Relaxed crystal structures

CsCdIn3 (I4mm), relaxed in r2SCAN+rVV10:
{"group": "I4mm", "cell": {"a": 4.93, "c": 12.798}, "sites": [["Cs", "2a", 0, 0, 0], ["Cd", "2a", 0, 0, 0.3868], ["In", "2a", 0, 0, 0.6167], ["In", "4b", 0, 0.5, 0.2524]]}

In4SbS8 (Cm), relaxed in r2SCAN+rVV10:
{"group": "Cm", "cell": {"a": 17.961, "b": 3.887, "c": 13.76, "beta": 137.19}, "sites": [["In", "2a", 0, 0, 0], ["In", "2a", 0.0281, 0, 0.4956], ["In", "2a", 0.4433, 0, 0.1908], ["In", "2a", 0.6186, 0, 0.8568], ["Sb", "2a", 0.7855, 0, 0.5689], ["S", "2a", 0.1325, 0, 0.9907], ["S", "2a", 0.1286, 0, 0.7402], ["S", "2a", 0.1226, 0, 0.4234], ["S", "2a", 0.4016, 0, 0.6117], ["S", "2a", 0.4089, 0, 0.3425], ["S", "2a", 0.5714, 0, 0.1635], ["S", "2a", 0.8352, 0, 0.0307], ["S", "2a", 0.8077, 0, 0.7617]]}

In4SbS8 (F-43m), relaxed in r2SCAN+rVV10:
{"group": "F-43m", "cell": {"a": 10.774}, "sites": [["Sb", "4a", 0, 0, 0], ["In", "16e", 0.6125, 0.6125, 0.6125], ["S", "16e", 0.3764, 0.3764, 0.3764], ["S", "16e", 0.8642, 0.8642, 0.8642]]}

In4SbS8 (Cm), relaxed in PBEsol:
{"group": "Cm", "cell": {"a": 17.964, "b": 3.824, "c": 13.767, "beta": 137.37}, "sites": [["In", "2a", 0, 0, 0], ["In", "2a", 0.0215, 0, 0.4923], ["In", "2a", 0.4497, 0, 0.1997], ["In", "2a", 0.6229, 0, 0.8618], ["Sb", "2a", 0.7849, 0, 0.5681], ["S", "2a", 0.1351, 0, 0.9941], ["S", "2a", 0.132, 0, 0.7421], ["S", "2a", 0.1137, 0, 0.416], ["S", "2a", 0.403, 0, 0.6122], ["S", "2a", 0.4007, 0, 0.3376], ["S", "2a", 0.5751, 0, 0.1661], ["S", "2a", 0.8381, 0, 0.0313], ["S", "2a", 0.8068, 0, 0.7617]]}

Zr3In (P4/mmm), relaxed in r2SCAN+rVV10:
{"group": "P4/mmm", "cell": {"a": 3.184, "c": 8.973}, "sites": [["In", "1a", 0, 0, 0], ["Zr", "2h", 0.5, 0.5, 0.2467], ["Zr", "1b", 0, 0, 0.5]]}

Lu3NiRhIn4 (P-6), relaxed in r2SCAN+rVV10:
{"group": "P-6", "cell": {"a": 7.686, "c": 3.648}, "sites": [["Lu", "3j", 0.2959, 0.0459, 0], ["Ni", "1b", 0, 0, 0.5], ["Rh", "1c", "1/3", "2/3", 0], ["In", "1f", "2/3", "1/3", 0.5], ["In", "3k", 0.0725, 0.668, 0.5]]}

Tm3NiRhIn4 (P-6), relaxed in r2SCAN+rVV10:
{"group": "P-6", "cell": {"a": 7.702, "c": 3.676}, "sites": [["Tm", "3j", 0.2966, 0.0469, 0], ["Ni", "1b", 0, 0, 0.5], ["Rh", "1c", "1/3", "2/3", 0], ["In", "1f", "2/3", "1/3", 0.5], ["In", "3k", 0.0736, 0.6681, 0.5]]}

PrRhIn4 (Cmcm), relaxed in r2SCAN+rVV10:
{"group": "Cmcm", "cell": {"a": 4.524, "b": 17.006, "c": 7.176}, "sites": [["Pr", "4c", 0, 0.3789, 0.25], ["Rh", "4c", 0, 0.7228, 0.25], ["In", "4a", 0, 0, 0], ["In", "4c", 0, 0.5697, 0.25], ["In", "8f", 0, 0.1857, 0.0475]]}

PrRhIn4 (Pmma), relaxed in r2SCAN+rVV10:
{"group": "Pmma", "cell": {"a": 8.433, "b": 4.374, "c": 7.422}, "sites": [["Pr", "2e", 0.25, 0, 0.3847], ["Rh", "2e", 0.25, 0, 0.7989], ["In", "2a", 0, 0, 0], ["In", "2f", 0.25, 0.5, 0.0562], ["In", "4j", 0.0654, 0.5, 0.6829]]}
